Relaxed structures: C2/m Nb2Se(001) on I23 Bi12GeO20(110)

3 cells of Nb2Se(001) on 1 of Bi12GeO20(110), with [1-30] along [1-1-1]; the film is strained by +2.2% and −1.6% in the plane and −0.1% along its normal. The learned potential PET-MAD placed the film on the substrate, for up to three pairs of terminations. DFT then relaxed up to 6 Å on each side of the interface, with the rest of the substrate held and the rest of the film rigid, and the same atoms of each slab alone.

The interface (36 Bi, 3 Ge, 48 Nb, 60 O and 24 Se atoms), relaxed in r2SCAN+rVV10:
171
Lattice="8.7578 0 0 -2.9193 8.257 0 0 0 51.84" pbc="T T F"
Bi 3.986 3.894 6.522
O 4.579 6.088 6.825
O 2.211 4.739 7.127
O -1.004 3.807 7.219
O 2.108 8.01 7.359
Bi 2.961 0.207 7.717
Bi 6.62 5.677 7.662
O 3.488 2.208 7.873
O 5.245 4.147 8.306
Bi 2.96 6.446 8.349
O 0.713 0.889 8.481
Bi 0.623 3.514 8.464
Bi 6.081 2.1 8.824
O 0.503 5.673 8.991
O 6.378 6.574 9.748
O 3.364 0.032 9.819
Ge 0.044 0.052 9.848
O 7.042 0.07 9.883
O 7.624 3.202 9.916
O 5.091 2.379 10.693
Bi 0.081 6.318 10.914
Bi 2.974 1.863 10.999
Bi 4.885 4.929 11.235
O 0.633 0.744 11.358
O 2.174 6.314 11.52
O 0.747 4.045 11.746
Bi -0.931 2.827 12.044
Bi 3.039 8.068 12.259
O 6.607 4.652 12.402
O 3.513 0.578 12.575
O 3.687 3.736 12.628
O 4.696 6.641 12.666
Bi -2.164 7.536 13.403
Bi 1.988 4.601 13.481
O 1.776 2.512 14.218
O 8.131 0.593 14.256
O 2.293 7.633 14.309
O -0.735 3.651 14.482
Bi 3.675 1.426 14.625
Bi 5.895 4.193 14.84
O 6.432 6.185 15.163
O 2.293 0.031 15.336
O 3.51 4.964 15.57
Bi 0.119 2.151 15.658
Bi 3.675 7.552 15.873
Bi 0.119 6.295 15.984
O 6.432 1.494 16.163
O 3.51 2.458 17.017
O 1.147 4.128 17.017
Ge 2.919 4.128 17.017
O 6.348 4.128 17.017
O 1.776 7.361 17.017
O -0.735 6.563 17.871
Bi 5.895 2.211 18.05
Bi 5.895 5.982 18.162
Bi 1.988 0.829 18.377
O 3.51 4.964 18.464
O -0.735 2.172 18.698
O 3.687 8.126 18.872
Bi 1.988 6.955 19.195
Bi 0.119 3.94 19.41
O 3.687 0.524 19.552
O 6.432 4.706 19.726
O 1.776 2.512 19.817
O -2.151 7.864 19.779
Bi 7.827 0.472 20.631
Bi 3.675 3.408 20.554
O 2.293 4.722 21.407
O 4.696 6.641 21.368
O -0.627 3.505 21.46
O 2.184 7.78 21.633
Bi 6.594 5.554 21.776
Bi 2.976 0.064 21.991
O 3.608 2.04 22.281
O 0.589 0.834 22.618
O 5.231 4.187 22.612
Bi 3.044 6.249 22.809
Bi 5.967 2.151 23.034
Bi 0.762 3.514 23.051
O 0.519 5.678 23.27
Ge 0.133 0.081 24.133
O 7.108 0.072 24.148
O 3.021 0.08 24.189
O -2.291 6.643 24.16
O 7.591 3.221 24.284
O 5.129 1.783 24.893
Bi 0.002 6.413 25.235
O 2.2 6.654 25.358
O 0.631 1.061 25.516
Bi 3.091 1.682 25.626
Bi 5.545 4.904 25.647
O 1.021 4.087 25.712
Bi 6.206 0.021 26.176
Bi -0.549 2.876 26.351
O 4.639 6.581 26.564
Bi 2.744 5.013 26.869
O 3.628 0.191 27.04
O -1.487 5.069 27.152
O 5.585 2.866 27.272
Nb 3.222 0.173 29.134
Se 2.526 2.678 29.142
Nb 5.159 2.868 29.068
Nb -1.677 5.59 29.101
Se -2.292 8.132 29.11
Se 4.508 5.404 29.345
Se 5.867 0.322 29.617
Se 0.92 5.862 29.616
Se -0.933 3.048 29.676
Nb 0.95 1.702 31.209
Nb 4.859 7.252 31.243
Nb 2.865 4.469 31.253
Nb 3.937 1.642 31.417
Nb 5.93 4.405 31.448
Nb -0.914 7.177 31.39
Nb 6.799 1.698 31.623
Nb -0.004 4.471 31.621
Nb 1.937 7.219 31.606
Nb 0.085 0.276 33.492
Nb 2.022 3.029 33.495
Nb 3.974 5.782 33.489
Nb 2.919 0.342 33.693
Nb 4.865 3.095 33.693
Nb -1.947 5.847 33.693
Nb 5.894 0.276 33.923
Nb -0.918 3.029 33.923
Nb 1.028 5.781 33.923
Se 1.03 1.666 35.497
Se 2.977 4.419 35.497
Se 4.923 7.171 35.497
Se 6.304 2.08 35.899
Se -0.507 4.833 35.899
Se 1.439 7.585 35.899
Nb 3.669 1.875 36.054
Nb 5.615 4.628 36.054
Nb -1.197 7.38 36.054
Nb 5.503 2.614 38.346
Nb -1.309 5.366 38.346
Nb 0.638 8.118 38.346
Se 2.869 2.405 38.501
Se 4.815 5.158 38.501
Se -1.996 7.91 38.501
Se 6.196 0.068 38.902
Se -0.616 2.821 38.902
Se 1.33 5.573 38.902
Nb 1.33 1.459 40.475
Nb 3.276 4.212 40.475
Nb 5.222 6.964 40.475
Nb 4.307 1.386 40.705
Nb 6.253 4.139 40.705
Nb -0.559 6.891 40.705
Nb 7.135 1.453 40.905
Nb 0.324 4.205 40.905
Nb 2.27 6.958 40.905
Nb 0.365 0.053 42.803
Nb 2.311 2.805 42.803
Nb 4.257 5.558 42.803
Nb 3.251 0.072 42.967
Nb 5.197 2.824 42.967
Nb -1.614 5.577 42.967
Nb 6.259 0.018 43.229
Nb -0.553 2.77 43.229
Nb 1.393 5.523 43.229
Se 1.292 1.465 44.881
Se 3.238 4.217 44.881
Se 5.184 6.969 44.881
Nb 3.941 1.652 45.012
Nb 5.887 4.405 45.012
Nb -0.924 7.157 45.012
Se 6.562 1.866 45.239
Se -0.249 4.619 45.239
Se 1.697 7.371 45.239

The strained slab of C2/m Nb2Se(001) alone (48 Nb and 24 Se atoms), relaxed in r2SCAN+rVV10:
72
Lattice="8.7578 0 0 -2.9193 8.257 0 0 0 30.24" pbc="T T F"
Se 2.594 2.641 7.052
Se 4.541 5.394 7.052
Se -2.271 8.146 7.052
Nb 3.257 0.11 7.283
Nb 5.203 2.862 7.283
Nb -1.609 5.615 7.283
Se 5.909 0.298 7.459
Se -0.902 3.05 7.459
Se 1.044 5.803 7.459
Nb 0.966 1.729 9.092
Nb 2.912 4.481 9.092
Nb 4.859 7.234 9.092
Nb 3.981 1.663 9.335
Nb 5.927 4.415 9.335
Nb -0.884 7.167 9.335
Nb 6.84 1.706 9.512
Nb 0.029 4.458 9.512
Nb 1.975 7.211 9.512
Nb 0.101 0.277 11.397
Nb 2.047 3.029 11.397
Nb 3.993 5.781 11.397
Nb 2.933 0.347 11.615
Nb 4.879 3.1 11.615
Nb -1.932 5.852 11.615
Nb 5.908 0.281 11.845
Nb -0.904 3.034 11.845
Nb 1.043 5.786 11.845
Se 1.045 1.672 13.419
Se 2.991 4.424 13.419
Se 4.937 7.176 13.419
Se 6.319 2.085 13.82
Se -0.493 4.838 13.82
Se 1.453 7.59 13.82
Nb 3.683 1.88 13.976
Nb 5.629 4.633 13.976
Nb -1.183 7.385 13.976
Nb 5.517 2.619 16.267
Nb -1.294 5.371 16.267
Nb 0.652 8.123 16.267
Se 2.884 2.41 16.423
Se 4.83 5.163 16.423
Se -1.982 7.915 16.423
Se 6.21 0.073 16.824
Se -0.602 2.826 16.824
Se 1.344 5.578 16.824
Nb 1.344 1.464 18.397
Nb 3.291 4.217 18.397
Nb 5.237 6.969 18.397
Nb 4.321 1.391 18.627
Nb 6.267 4.144 18.627
Nb -0.544 6.896 18.627
Nb 7.15 1.458 18.826
Nb 0.338 4.21 18.826
Nb 2.284 6.963 18.826
Nb 0.379 0.058 20.724
Nb 2.325 2.811 20.724
Nb 4.271 5.563 20.724
Nb 3.266 0.077 20.889
Nb 5.212 2.829 20.889
Nb -1.6 5.582 20.889
Nb 6.273 0.023 21.151
Nb -0.539 2.776 21.151
Nb 1.407 5.528 21.151
Se 1.306 1.47 22.802
Se 3.252 4.222 22.802
Se 5.198 6.974 22.802
Nb 3.955 1.657 22.934
Nb 5.901 4.41 22.934
Nb -0.91 7.162 22.934
Se 6.577 1.871 23.16
Se -0.235 4.624 23.16
Se 1.711 7.376 23.16
